Relaxed point defects in MgZn3O4 (P-43m)

Each is one defect in a periodic cell, named by the atoms that it adds and removes. Nearby atoms may have rearranged, and its site needn't be the most stable one. Unless it was free, the lattice is the bulk crystal's, which may come from another functional.

In in place of one Zn atom (InMg9O36Zn26, charge +1), relaxed in r2SCAN:
72
Lattice="0 -4.5527 -9.1054 -9.1054 0 4.5527 -4.5527 9.1054 0" pbc="T T T"
O -3.435 1.151 -7.99
O -5.678 3.433 -7.984
Zn -4.539 -2.274 -6.839
Zn -2.329 0.058 -6.815
Zn -4.568 2.279 -6.83
Zn -6.868 4.497 -6.846
O -5.653 -3.433 -5.692
O -7.972 -1.124 -5.67
O -3.409 -1.133 -5.681
O -5.679 1.125 -5.682
O -7.977 3.402 -5.674
O -3.431 3.422 -5.685
O -5.729 5.635 -5.631
Zn -6.77 -2.258 -4.609
Mg -9.105 0.045 -4.597
Mg -4.547 0.001 -4.552
Zn -11.381 2.275 -4.573
Zn -6.83 2.257 -4.552
Zn -2.326 -2.263 -4.49
Zn -2.276 2.274 -4.55
Mg -9.099 4.538 -4.549
Mg -4.559 4.499 -4.512
O -7.926 -3.47 -3.474
O -10.286 -1.078 -3.476
O -5.683 -1.131 -3.417
O -1.124 -1.127 -3.431
O -7.978 1.11 -3.416
O -3.42 1.13 -3.421
O -10.225 3.397 -3.432
O -5.709 3.401 -3.406
O -7.994 5.671 -3.403
In -9.106 -2.272 -2.277
Zn -2.276 -0.001 -2.279
Zn -6.766 0.057 -2.285
Zn -9.094 2.267 -2.272
Zn -4.552 2.275 -2.278
Zn -11.335 4.49 -2.26
Zn -6.841 4.544 -2.261
Zn -9.112 6.83 -2.26
Zn -4.556 6.816 -2.289
O -3.435 3.445 -1.151
O -7.929 -1.073 -1.081
O -3.419 -1.127 -1.133
O -10.233 1.122 -1.13
O -5.666 1.148 -1.105
O -1.125 1.134 -1.13
O -7.981 3.412 -1.122
O -10.248 5.678 -1.13
O -5.688 5.687 -1.141
Zn -2.325 2.267 -0.068
Mg -4.549 9.064 -0.052
Mg -4.535 0.007 0.002
Mg -9.101 0.053 0.049
Zn -6.822 2.295 0.018
Mg -9.101 4.55 0.002
Mg -4.56 4.565 -0.008
Zn -11.337 6.815 0.047
Zn -6.828 6.824 -0.009
O -3.397 1.137 1.131
O -10.238 3.421 1.125
O -5.667 3.431 1.137
O -12.538 5.681 1.105
O -7.968 5.681 1.125
O -10.214 7.986 1.129
O -7.958 1.156 1.159
Zn -6.812 0.001 2.272
Zn -9.107 2.297 2.284
Zn -11.384 4.557 2.256
Zn -6.823 4.555 2.271
Zn -9.097 6.825 2.265
O -10.247 5.693 3.392
O -12.515 7.96 3.389

In in place of one Zn atom (InMg9O36Zn26, charge -1), loosely relaxed in r2SCAN:
72
Lattice="0 -4.5527 -9.1054 -9.1054 0 4.5527 -4.5527 9.1054 0" pbc="T T T"
O -3.432 1.149 -7.995
O -5.682 3.421 -7.996
Zn -6.854 4.517 -6.85
Zn -4.529 -2.273 -6.847
Zn -2.301 0.044 -6.827
Zn -4.555 2.284 -6.84
O -5.641 -3.435 -5.707
O -7.958 -1.118 -5.682
O -3.415 -1.123 -5.686
O -5.673 1.131 -5.69
O -7.975 3.402 -5.685
O -3.419 3.412 -5.682
O -5.734 5.613 -5.621
Zn -6.773 -2.27 -4.604
Mg -9.092 0.04 -4.596
Mg -4.548 0.005 -4.56
Zn -11.373 2.273 -4.573
Zn -6.822 2.27 -4.561
Mg -9.097 4.536 -4.558
Zn -2.312 -2.274 -4.52
Mg -4.55 4.501 -4.522
O -7.905 -3.498 -3.501
O -10.287 -1.062 -3.498
O -5.67 -1.129 -3.43
O -1.13 -1.133 -3.429
O -7.964 1.12 -3.43
O -3.418 1.125 -3.428
O -10.207 3.387 -3.435
O -5.69 3.395 -3.409
O -7.994 5.666 -3.409
In -9.1 -2.282 -2.288
Zn -6.781 0.033 -2.289
Zn -2.28 -0.009 -2.281
Zn -9.082 2.259 -2.272
Zn -4.543 2.268 -2.278
Zn -11.339 4.495 -2.275
Zn -6.834 4.537 -2.279
Zn -9.12 6.819 -2.271
Zn -4.555 6.809 -2.299
O -3.431 3.434 -1.151
O -7.916 -1.067 -1.07
O -3.426 -1.137 -1.138
O -10.224 1.125 -1.124
O -5.659 1.139 -1.12
O -1.124 1.12 -1.138
O -7.966 3.408 -1.121
O -10.233 5.66 -1.125
O -5.684 5.673 -1.145
Zn -2.301 2.265 -0.05
Mg -4.549 9.057 -0.054
Mg -9.103 0.034 0.045
Mg -4.547 -0.007 -0.007
Zn -11.372 2.272 0.004
Zn -6.812 2.273 0.01
Mg -9.095 4.535 0.001
Mg -4.549 4.559 -0.013
Zn -11.348 6.809 0.028
Zn -6.827 6.82 -0.02
O -3.412 1.125 1.112
O -10.227 3.417 1.132
O -5.663 3.429 1.123
O -12.529 5.664 1.113
O -7.965 5.673 1.115
O -10.213 7.975 1.126
O -7.96 1.148 1.156
Zn -6.808 -0.006 2.271
Zn -9.097 2.286 2.293
Zn -11.374 4.55 2.269
Zn -6.81 4.554 2.262
Zn -9.09 6.826 2.256
O -10.23 5.694 3.389
O -12.517 7.949 3.382

In in place of one Zn atom (InMg9O36Zn26, atomic moments summing to 0.6 μB), loosely relaxed in r2SCAN:
72
Lattice="0 -4.5527 -9.1054 -9.1054 0 4.5527 -4.5527 9.1054 0" pbc="T T T"
O -3.43 1.15 -7.992
O -5.677 3.428 -7.99
Zn -4.532 -2.273 -6.845
Zn -2.308 0.049 -6.824
Zn -4.558 2.282 -6.836
Zn -6.855 4.513 -6.847
O -5.646 -3.433 -5.701
O -7.963 -1.121 -5.677
O -3.411 -1.127 -5.686
O -5.675 1.129 -5.688
O -7.972 3.404 -5.683
O -3.422 3.418 -5.684
O -5.721 5.635 -5.634
Zn -6.771 -2.265 -4.606
Mg -9.097 0.041 -4.595
Mg -4.546 0.004 -4.558
Zn -11.374 2.275 -4.574
Zn -6.823 2.267 -4.558
Mg -9.095 4.538 -4.556
Zn -2.314 -2.268 -4.508
Mg -4.553 4.504 -4.521
O -7.921 -3.474 -3.48
O -10.276 -1.078 -3.48
O -5.675 -1.129 -3.425
O -1.125 -1.128 -3.43
O -7.968 1.116 -3.425
O -3.419 1.129 -3.425
O -10.213 3.393 -3.435
O -5.695 3.401 -3.41
O -7.991 5.671 -3.408
In -9.104 -2.276 -2.281
Zn -6.774 0.044 -2.287
Zn -2.277 -0.003 -2.28
Zn -9.085 2.264 -2.273
Zn -4.547 2.273 -2.278
Zn -11.336 4.495 -2.271
Zn -6.834 4.543 -2.273
Zn -9.113 6.826 -2.268
Zn -4.552 6.814 -2.296
O -3.43 3.44 -1.152
O -7.928 -1.077 -1.086
O -3.42 -1.131 -1.136
O -10.226 1.125 -1.128
O -5.661 1.144 -1.114
O -1.123 1.128 -1.134
O -7.97 3.412 -1.123
O -10.238 5.669 -1.13
O -5.683 5.682 -1.144
Zn -2.31 2.268 -0.057
Mg -4.546 9.064 -0.051
Mg -9.099 0.041 0.043
Mg -4.541 0 -0.003
Zn -11.375 2.273 0.002
Zn -6.816 2.282 0.013
Mg -9.096 4.543 0
Mg -4.552 4.563 -0.011
Zn -11.344 6.812 0.032
Zn -6.825 6.824 -0.015
O -3.403 1.131 1.12
O -10.23 3.42 1.128
O -5.664 3.43 1.128
O -12.531 5.673 1.108
O -7.965 5.678 1.12
O -10.213 7.979 1.125
O -7.959 1.15 1.157
Zn -6.808 -0.003 2.27
Zn -9.1 2.292 2.288
Zn -11.377 4.554 2.262
Zn -6.815 4.554 2.265
Zn -9.092 6.827 2.259
O -10.235 5.693 3.391
O -12.514 7.957 3.387

One interstitial O atom (Mg9O37Zn27, charge -2), loosely relaxed in r2SCAN:
73
Lattice="0 -4.5527 -9.1054 -9.1054 0 4.5527 -4.5527 9.1054 0" pbc="T T T"
O -3.47 1.14 -7.981
O -5.77 3.398 -7.991
Zn -4.506 -2.254 -6.872
Zn -4.557 2.346 -6.864
Zn -6.795 0 -6.758
Zn -2.283 0.069 -6.842
Zn -6.855 4.558 -6.801
O -5.646 -3.434 -5.929
O -3.411 -1.083 -5.705
O -5.669 1.211 -5.703
O -3.408 3.468 -5.717
O -5.699 5.693 -5.685
O -7.942 -1.147 -5.635
O -8.015 3.459 -5.645
Zn -2.28 -2.248 -4.57
Mg -4.519 0.095 -4.59
Zn -11.405 2.234 -4.601
Mg -4.575 4.555 -4.572
Zn -6.791 -2.301 -4.484
Mg -9.088 0.022 -4.549
Zn -6.859 2.3 -4.548
Mg -9.195 4.64 -4.465
O -8.293 -3.41 -3.453
O -10.227 3.182 -3.461
O -10.274 -1.056 -3.439
O -1.139 -1.102 -3.415
O -5.643 -0.819 -3.397
O -7.971 1.142 -3.41
O -3.376 1.19 -3.448
O -5.64 3.375 -3.423
O -7.739 5.643 -3.432
O -10.289 5.731 -3.38
Zn -9.156 -2.226 -2.27
Zn -2.35 -0.025 -2.298
Zn -4.542 2.237 -2.263
Zn -6.79 4.502 -2.259
Zn -11.373 4.634 -2.323
Zn -9.191 6.789 -2.295
Zn -4.625 6.813 -2.274
Zn -6.836 0.044 -2.225
Zn -9.089 2.276 -2.247
O -1.19 1.106 -1.178
O -3.469 -1.163 -1.145
O -8.01 -1.099 -1.1
O -10.245 1.137 -1.102
O -5.668 1.166 -1.055
O -7.954 3.409 -1.085
O -3.428 3.425 -1.129
O -5.696 5.675 -1.087
O -10.251 5.651 -0.826
Mg -9.13 0.023 0.023
Mg -4.556 -0.019 0.023
Mg -0.1 -0.041 -0.035
Zn -11.361 2.348 -0.025
Zn -2.241 2.29 -0.016
Mg -4.554 4.552 -0.002
Zn -11.435 6.833 0.042
Zn -6.904 6.793 -0.001
Zn -6.819 2.28 0.069
Mg -9.067 4.521 0.092
O -8.006 1.137 1.138
O -3.377 1.133 1.087
O -5.679 3.468 1.139
O -10.247 7.967 1.141
O -10.211 3.38 1.185
O -12.602 5.666 1.164
O -7.954 5.666 1.214
Zn -11.398 4.537 2.239
Zn -6.859 -0.024 2.274
Zn -9.085 2.257 2.345
Zn -9.114 6.855 2.301
O -10.239 5.637 3.376
O -12.578 7.951 3.408

One interstitial O atom (Mg9O37Zn27, charge -1, atomic moments summing to 0.9 μB), loosely relaxed in r2SCAN:
73
Lattice="0 -4.5527 -9.1054 -9.1054 0 4.5527 -4.5527 9.1054 0" pbc="T T T"
O -3.452 1.147 -7.971
O -5.758 3.401 -7.977
Zn -4.518 -2.248 -6.87
Zn -4.564 2.326 -6.852
Zn -6.81 0 -6.783
Zn -2.279 0.055 -6.832
Zn -6.858 4.556 -6.802
O -5.666 -3.406 -5.864
O -3.414 -1.098 -5.701
O -5.681 1.19 -5.698
O -3.405 3.468 -5.717
O -5.695 5.684 -5.686
O -7.954 -1.152 -5.643
O -8.017 3.452 -5.647
Zn -2.259 -2.245 -4.573
Mg -4.529 0.069 -4.593
Zn -11.402 2.257 -4.576
Zn -6.853 2.301 -4.55
Mg -4.569 4.56 -4.561
Zn -6.828 -2.306 -4.511
Mg -9.096 0.015 -4.548
Mg -9.152 4.635 -4.485
O -8.239 -3.426 -3.436
O -10.272 -1.072 -3.435
O -1.128 -1.098 -3.417
O -5.675 -0.931 -3.445
O -7.975 1.142 -3.412
O -3.403 1.169 -3.443
O -10.244 3.273 -3.412
O -5.648 3.386 -3.424
O -10.301 5.721 -3.376
O -7.758 5.665 -3.428
Zn -9.167 -2.236 -2.271
Zn -2.33 -0.015 -2.295
Zn -4.544 2.255 -2.263
Zn -6.78 4.522 -2.257
Zn -11.397 4.62 -2.303
Zn -9.12 6.789 -2.287
Zn -4.604 6.829 -2.271
Zn -6.831 0.024 -2.25
Zn -9.083 2.276 -2.242
O -1.185 1.116 -1.161
O -3.458 -1.152 -1.139
O -7.996 -1.113 -1.118
O -10.242 1.144 -1.105
O -5.678 1.148 -1.089
O -7.955 3.419 -1.099
O -3.432 3.429 -1.123
O -5.683 5.687 -1.09
O -10.266 5.635 -0.904
Mg -9.116 0.019 0.012
Mg -4.56 -0.013 0.015
Mg -0.099 -0.038 -0.027
Zn -11.373 2.328 -0.008
Zn -6.821 2.277 0.046
Zn -2.264 2.287 -0.007
Mg -4.551 4.561 0.007
Zn -11.426 6.83 0.036
Zn -6.884 6.799 0.004
Mg -9.078 4.518 0.076
O -7.998 1.14 1.137
O -3.4 1.13 1.103
O -5.686 3.459 1.132
O -10.252 7.971 1.139
O -10.228 3.395 1.181
O -12.58 5.674 1.163
O -7.972 5.671 1.193
Zn -6.857 -0.013 2.275
Zn -9.103 2.259 2.326
Zn -11.395 4.549 2.267
Zn -9.114 6.853 2.297
O -10.241 5.667 3.407
O -12.56 7.967 3.423

One interstitial Mg atom (Mg10O36Zn27, charge +2), loosely relaxed in r2SCAN:
73
Lattice="0 -4.5527 -9.1054 -9.1054 0 4.5527 -4.5527 9.1054 0" pbc="T T T"
O -3.437 1.152 -7.983
O -5.648 3.439 -7.96
Zn -4.506 -2.253 -6.858
Zn -2.328 0.038 -6.821
Zn -4.593 2.235 -6.819
Zn -6.844 4.521 -6.839
O -5.64 -3.431 -5.717
O -8.027 -1.091 -5.745
O -3.421 -1.13 -5.658
O -5.698 1.092 -5.664
O -7.969 3.417 -5.687
O -3.462 3.36 -5.633
O -5.711 5.642 -5.647
Zn -6.853 -2.269 -4.851
Mg -9.134 0.023 -4.583
Zn -11.406 2.246 -4.604
Zn -6.818 2.292 -4.584
Mg -9.092 4.541 -4.566
Mg -9.082 -4.529 -4.532
Zn -2.273 -2.265 -4.539
Mg -4.573 -0.029 -4.528
Zn -2.28 2.207 -4.522
Mg -4.573 4.523 -4.523
O -10.282 -1.076 -3.451
O -8.006 1.156 -3.462
O -10.223 3.384 -3.47
O -7.929 -3.367 -3.379
O -5.728 -1.18 -3.361
O -1.109 -1.132 -3.431
O -3.432 1.084 -3.398
O -5.686 3.381 -3.407
O -7.939 5.639 -3.431
Zn -9.408 -2.262 -2.274
Mg -6.831 -2.281 -2.277
Zn -2.207 0.032 -2.274
Zn -6.814 0.297 -2.274
Zn -9.116 2.271 -2.267
Zn -4.515 2.279 -2.276
Zn -11.403 4.245 -2.274
Zn -6.799 4.503 -2.253
Zn -8.806 6.843 -2.259
Zn -4.591 6.838 -2.227
O -7.928 -1.182 -1.179
O -10.294 5.723 -1.181
O -3.359 -1.078 -1.09
O -10.228 1.109 -1.134
O -5.652 1.176 -1.077
O -1.084 1.155 -1.121
O -7.999 3.421 -1.131
O -3.424 3.425 -1.128
O -5.701 5.674 -1.116
Mg -9.082 -0.02 -0.021
Mg -4.52 0.03 0.023
Zn -6.835 2.327 0.036
Zn -2.278 2.277 -0.037
Mg -9.129 4.572 -0.028
Mg -4.55 4.553 -0.001
Zn -6.788 6.836 0.036
Zn -11.383 6.82 0.3
O -7.969 1.123 1.11
O -3.379 1.148 1.136
O -10.26 3.431 1.083
O -5.673 3.438 1.149
O -7.993 5.696 1.094
O -12.579 5.655 1.177
O -10.193 8.009 1.157
Zn -9.138 2.279 2.207
Zn -6.837 4.588 2.235
Zn -6.838 0.011 2.273
Zn -11.382 4.514 2.279
Zn -9.073 6.819 2.292
O -10.251 5.687 3.38
O -12.529 8.001 3.421

One interstitial Zn atom (Mg9O36Zn28, charge +2), loosely relaxed in r2SCAN:
73
Lattice="0 -4.5527 -9.1054 -9.1054 0 4.5527 -4.5527 9.1054 0" pbc="T T T"
O -3.435 1.151 -7.984
O -5.655 3.436 -7.963
Zn -4.507 -2.256 -6.856
Zn -2.32 0.037 -6.827
Zn -4.588 2.241 -6.826
Zn -6.844 4.521 -6.838
O -5.641 -3.433 -5.715
O -8.024 -1.09 -5.74
O -3.416 -1.131 -5.665
O -5.694 1.101 -5.669
O -7.97 3.417 -5.687
O -3.462 3.367 -5.637
O -5.709 5.643 -5.65
Zn -6.852 -2.27 -4.843
Mg -9.132 0.025 -4.581
Zn -11.404 2.249 -4.603
Zn -6.819 2.292 -4.584
Mg -9.093 4.54 -4.566
Mg -9.097 -4.545 -4.549
Zn -2.274 -2.268 -4.541
Mg -4.556 -0.012 -4.545
Zn -2.283 2.217 -4.526
Mg -4.575 4.523 -4.525
O -10.275 -1.079 -3.451
O -8.003 1.154 -3.46
O -10.224 3.387 -3.467
O -7.948 -3.389 -3.399
O -5.708 -1.158 -3.386
O -1.116 -1.134 -3.428
O -3.429 1.09 -3.399
O -5.688 3.382 -3.407
O -7.943 5.64 -3.433
Zn -9.396 -2.261 -2.271
Zn -6.831 -2.278 -2.275
Zn -2.217 0.028 -2.271
Zn -6.813 0.289 -2.271
Zn -9.115 2.272 -2.269
Zn -4.517 2.281 -2.275
Zn -11.399 4.258 -2.271
Zn -6.802 4.505 -2.255
Zn -8.818 6.842 -2.262
Zn -4.592 6.832 -2.234
O -7.95 -1.157 -1.156
O -10.272 5.704 -1.159
O -3.366 -1.084 -1.091
O -10.232 1.116 -1.135
O -5.649 1.172 -1.077
O -1.091 1.155 -1.125
O -7.993 3.415 -1.13
O -3.425 3.426 -1.127
O -5.702 5.673 -1.118
Mg -9.1 -0.002 -0.003
Mg -4.52 0.028 0.026
Zn -6.83 2.319 0.037
Zn -2.279 2.279 -0.034
Mg -9.113 4.555 -0.011
Mg -4.551 4.553 0
Zn -6.794 6.83 0.033
Zn -11.386 6.82 0.29
O -7.969 1.127 1.118
O -3.38 1.147 1.137
O -10.261 3.429 1.089
O -5.672 3.436 1.149
O -7.989 5.694 1.102
O -12.578 5.653 1.172
O -10.196 8.006 1.155
Zn -9.137 2.282 2.215
Zn -6.831 4.586 2.241
Zn -6.837 0.008 2.273
Zn -11.383 4.517 2.28
Zn -9.074 6.819 2.292
O -10.251 5.687 3.381
O -12.53 7.994 3.416

O in place of one Mg atom (Mg8O37Zn27, charge +2, atomic moments summing to 1.8 μB), loosely relaxed in r2SCAN:
72
Lattice="0 -4.5527 -9.1054 -9.1054 0 4.5527 -4.5527 9.1054 0" pbc="T T T"
O -4.521 4.584 -8.694
O -3.427 1.132 -7.988
O -5.35 3.768 -7.882
Zn -4.595 -2.265 -6.828
Zn -2.305 -0.009 -6.809
Zn -4.433 2.226 -6.757
Zn -6.891 4.697 -6.768
O -5.709 -3.451 -5.672
O -7.992 -1.146 -5.686
O -3.464 -1.133 -5.674
O -5.683 1.159 -5.716
O -7.948 3.442 -5.726
O -3.408 3.412 -5.614
O -5.714 5.712 -5.612
Zn -6.855 -2.297 -4.622
Mg -9.113 -0.003 -4.554
Zn -11.356 2.24 -4.555
Zn -6.836 2.284 -4.561
Mg -9.098 4.538 -4.553
Zn -2.333 -2.244 -4.502
Mg -4.611 -0.017 -4.543
Zn -2.272 2.231 -4.503
Mg -4.569 4.556 -4.526
O -5.774 -1.181 -3.44
O -10.261 -1.127 -3.428
O -1.137 -1.125 -3.414
O -7.983 1.137 -3.446
O -3.458 1.102 -3.411
O -10.239 3.4 -3.44
O -5.7 3.418 -3.423
O -8.003 5.679 -3.397
O -8.179 -3.617 -3.348
Zn -4.61 -2.283 -2.296
Zn -6.864 0.012 -2.281
Zn -2.297 -0.025 -2.287
Zn -9.1 2.253 -2.272
Zn -4.578 2.279 -2.276
Zn -6.85 4.517 -2.286
Zn -4.58 6.819 -2.303
Zn -9.234 -2.217 -2.199
Zn -11.326 4.422 -2.214
O -1.289 1.265 -1.268
O -7.993 -1.157 -1.151
O -3.456 -1.127 -1.138
O -10.252 1.122 -1.132
O -5.709 1.123 -1.146
O -7.999 3.424 -1.126
O -3.453 3.441 -1.146
O -10.27 5.662 -1.144
O -5.686 5.688 -1.137
Zn -6.946 6.729 -0.161
Mg -9.11 -0.005 -0.009
Mg -4.579 0.019 -0.01
Zn -6.841 2.275 -0.014
Zn -2.318 2.311 -0.004
Mg -9.119 4.546 0.01
Mg -4.572 4.548 0.004
Zn -11.393 6.822 -0.01
O -7.977 1.119 1.121
O -3.447 1.148 1.12
O -10.241 3.412 1.138
O -5.708 3.422 1.128
O -12.525 5.69 1.137
O -7.956 5.71 1.121
O -10.241 7.964 1.11
Zn -6.821 0.007 2.239
Zn -9.09 2.263 2.259
Zn -11.385 4.545 2.272
Zn -6.834 4.55 2.274
Zn -9.107 6.842 2.267
O -12.377 7.81 3.262
O -10.219 5.674 3.397

O in place of one Mg atom (Mg8O37Zn27, charge -2), loosely relaxed in r2SCAN:
72
Lattice="0 -4.5527 -9.1054 -9.1054 0 4.5527 -4.5527 9.1054 0" pbc="T T T"
O -3.348 1.09 -7.975
O -5.904 2.957 -7.471
Zn -6.865 4.639 -6.873
Zn -4.599 -2.211 -6.828
Zn -2.227 -0.029 -6.801
Zn -4.36 2.147 -6.705
O -5.679 -3.387 -5.698
O -7.936 -1.085 -5.713
O -3.418 -1.122 -5.672
O -8.023 3.458 -5.675
O -5.698 5.692 -5.686
O -5.663 1.08 -5.623
O -3.356 3.404 -5.628
Zn -6.888 -2.301 -4.569
Mg -9.089 -0.015 -4.562
Zn -11.37 2.297 -4.581
Zn -6.84 2.296 -4.609
Mg -9.149 4.567 -4.556
Mg -4.549 4.551 -4.59
Zn -2.277 -2.279 -4.544
Mg -4.545 -0.03 -4.511
O -5.69 3.432 -3.459
O -10.223 -1.126 -3.418
O -5.705 -1.123 -3.434
O -1.145 -1.131 -3.432
O -7.967 1.137 -3.438
O -3.433 1.129 -3.438
O -10.216 3.401 -3.408
O -7.999 5.684 -3.435
O -7.841 -3.315 -3.301
Zn -9.085 -2.31 -2.308
Zn -4.63 -2.297 -2.301
Zn -6.837 -0.012 -2.28
Zn -9.092 2.263 -2.278
Zn -4.529 2.302 -2.305
Zn -11.403 4.537 -2.305
Zn -6.822 4.567 -2.311
Zn -4.538 6.878 -2.255
Zn -2.245 0 -2.222
O -1.259 1.32 -1.315
O -3.511 -1.127 -1.213
O -5.684 1.162 -1.169
O -7.96 3.433 -1.16
O -5.696 5.694 -1.156
O -7.981 -1.101 -1.105
O -10.212 1.131 -1.105
O -3.45 3.471 -1.145
O -10.235 5.667 -1.119
Zn -6.851 6.884 -0.096
Mg -9.09 0.007 0.04
Mg -4.544 0.034 -0.039
Zn -6.803 2.305 -0.023
Zn -2.252 2.254 -0.015
Mg -9.091 4.559 -0.027
Mg -4.545 4.604 -0.014
Zn -11.38 6.83 -0.003
Zn -11.329 2.267 0.082
O -5.801 8.582 0.491
O -7.932 1.164 1.102
O -3.504 1.215 1.122
O -10.195 3.465 1.117
O -5.693 3.489 1.106
O -12.541 5.67 1.097
O -7.997 5.701 1.08
O -10.205 7.998 1.077
Zn -6.835 4.639 2.247
Zn -9.104 6.852 2.246
Zn -6.83 0.008 2.28
Zn -9.059 2.279 2.291
Zn -11.373 4.568 2.26
O -12.365 7.853 3.281
O -10.188 5.662 3.404

O in place of one Mg atom (Mg8O37Zn27, charge -4), loosely relaxed in r2SCAN:
72
Lattice="0 -4.5527 -9.1054 -9.1054 0 4.5527 -4.5527 9.1054 0" pbc="T T T"
O -5.749 3.411 -7.955
O -3.467 1.188 -7.934
Zn -4.579 -2.329 -6.87
Zn -4.531 2.451 -6.859
Zn -6.841 4.524 -6.877
Zn -2.412 0.135 -6.633
O -7.672 -0.962 -5.851
O -5.699 -3.463 -5.694
O -5.669 1.252 -5.744
O -8.017 3.41 -5.671
O -5.693 5.632 -5.715
O -3.542 -1.178 -5.649
O -3.363 3.324 -5.538
O -9.16 -2.398 -4.595
Zn -7.078 -2.43 -4.554
Zn -2.325 -2.354 -4.643
Mg -4.769 -0.058 -4.65
Zn -6.866 2.241 -4.551
Mg -4.547 4.528 -4.575
Mg -9.075 -0.301 -4.541
Zn -11.335 2.203 -4.545
Mg -9.172 4.504 -4.542
Zn -2.251 2.227 -4.228
O -3.677 1.052 -3.569
O -1.172 -1.263 -3.482
O -5.739 -1.171 -3.439
O -7.968 1.034 -3.433
O -10.158 3.292 -3.371
O -5.698 3.407 -3.43
O -8.009 5.623 -3.443
O -10.425 -0.915 -3.161
O -7.488 -3.297 -2.873
Zn -9.139 -2.359 -2.493
Zn -2.484 -0.179 -2.478
Zn -6.84 -0.093 -2.251
Zn -4.493 2.258 -2.259
Zn -6.839 4.522 -2.288
Zn -9.255 6.733 -2.331
Zn -4.524 6.817 -2.282
Zn -9.071 2.119 -2.225
Zn -11.234 4.347 -2.088
O -1.708 1.354 -1.822
O -3.503 -1.234 -1.207
O -5.687 5.655 -1.164
O -7.998 -1.11 -1.059
O -5.67 1.096 -1.132
O -7.922 3.343 -1.13
O -3.428 3.469 -1.144
O -10.248 1.172 -0.961
O -10.08 5.597 -0.989
Zn -2.058 2.191 -0.057
Zn -11.372 6.77 -0.081
Zn -6.752 6.925 -0.075
Mg -4.509 -0.04 -0.042
Zn -6.798 2.211 0.042
Mg -4.494 4.591 -0.02
Mg -9.124 -0.031 0.082
Mg -8.958 4.492 0.068
O -5.608 3.419 1.046
O -3.409 1.13 1.076
O -12.51 5.634 1.096
O -7.902 5.76 1.061
O -10.183 7.929 1.087
O -7.952 1.103 1.173
O -10.126 3.48 1.176
Zn -6.687 4.691 2.13
Zn -6.821 -0.082 2.278
Zn -11.335 4.539 2.282
Zn -9.099 6.757 2.272
Zn -9.063 2.193 2.494
O -12.365 7.774 3.312
O -10.137 5.581 3.466

O in place of one Mg atom (Mg8O37Zn27, charge +1, atomic moments summing to 0.9 μB), loosely relaxed in r2SCAN:
72
Lattice="0 -4.5527 -9.1054 -9.1054 0 4.5527 -4.5527 9.1054 0" pbc="T T T"
O -4.529 4.578 -8.662
O -3.423 1.124 -7.978
O -5.369 3.752 -7.851
Zn -4.602 -2.268 -6.831
Zn -2.3 -0.006 -6.801
Zn -4.436 2.226 -6.759
Zn -6.896 4.691 -6.773
O -5.706 -3.448 -5.673
O -7.984 -1.153 -5.68
O -3.468 -1.137 -5.679
O -5.696 1.154 -5.724
O -7.956 3.438 -5.725
O -3.406 3.402 -5.615
O -5.722 5.706 -5.61
Zn -6.874 -2.327 -4.613
Mg -9.113 -0.014 -4.555
Mg -4.622 -0.022 -4.555
Zn -11.377 2.255 -4.568
Zn -6.84 2.281 -4.563
Mg -9.109 4.533 -4.556
Zn -2.336 -2.245 -4.501
Zn -2.262 2.234 -4.489
Mg -4.566 4.549 -4.532
O -5.779 -1.189 -3.447
O -10.259 -1.125 -3.415
O -1.143 -1.13 -3.427
O -7.98 1.129 -3.444
O -3.475 1.094 -3.44
O -10.231 3.395 -3.43
O -5.701 3.413 -3.429
O -8.009 5.674 -3.402
O -8.169 -3.609 -3.314
Zn -4.609 -2.277 -2.295
Zn -6.857 0.004 -2.279
Zn -2.278 0 -2.292
Zn -9.098 2.252 -2.27
Zn -4.555 2.277 -2.286
Zn -6.842 4.524 -2.293
Zn -4.559 6.837 -2.295
Zn -9.233 -2.222 -2.194
Zn -11.325 4.421 -2.21
O -1.284 1.268 -1.266
O -3.45 -1.122 -1.15
O -5.7 1.127 -1.157
O -7.991 -1.154 -1.149
O -10.242 1.12 -1.125
O -7.991 3.43 -1.131
O -3.457 3.447 -1.144
O -10.267 5.67 -1.148
O -5.691 5.69 -1.138
Zn -6.936 6.748 -0.16
Mg -9.104 -0.006 0.005
Mg -4.568 0.021 -0.019
Zn -6.832 2.277 -0.022
Zn -2.301 2.303 -0.014
Mg -9.114 4.558 0.004
Mg -4.567 4.559 0
Zn -11.397 6.822 0.009
O -7.964 1.131 1.11
O -3.45 1.154 1.121
O -10.228 3.431 1.125
O -5.706 3.43 1.123
O -12.532 5.672 1.121
O -7.954 5.723 1.118
O -10.229 7.976 1.092
Zn -6.843 -0.011 2.251
Zn -9.104 2.25 2.261
Zn -6.851 4.545 2.27
Zn -11.385 4.55 2.273
Zn -9.137 6.845 2.269
O -12.395 7.832 3.283
O -10.21 5.664 3.407
